Relaxed crystal structures

ThZr2Co9 (R-3m), relaxed in r2SCAN:
{"group": "R-3m", "cell": {"a": 4.92, "c": 24.023}, "sites": [["Th", "3a", 0, 0, 0], ["Zr", "6c", 0, 0, 0.1416], ["Co", "3b", 0, 0, 0.5], ["Co", "6c", 0, 0, 0.3283], ["Co", "18h", 0.1678, 0.8322, 0.2482]]}

Zr3Co8Cu (R3m), no spin, relaxed in r2SCAN:
{"group": "R3m", "cell": {"a": 4.759, "c": 23.405}, "sites": [["Zr", "3a", 0, 0, 0], ["Zr", "3a", 0, 0, 0.1296], ["Zr", "3a", 0, 0, 0.5158], ["Co", "3a", 0, 0, 0.3187], ["Co", "3a", 0, 0, 0.8191], ["Co", "9b", 0.1681, 0.8319, 0.4014], ["Co", "9b", 0.1684, 0.8316, 0.903], ["Cu", "3a", 0, 0, 0.6357]]}
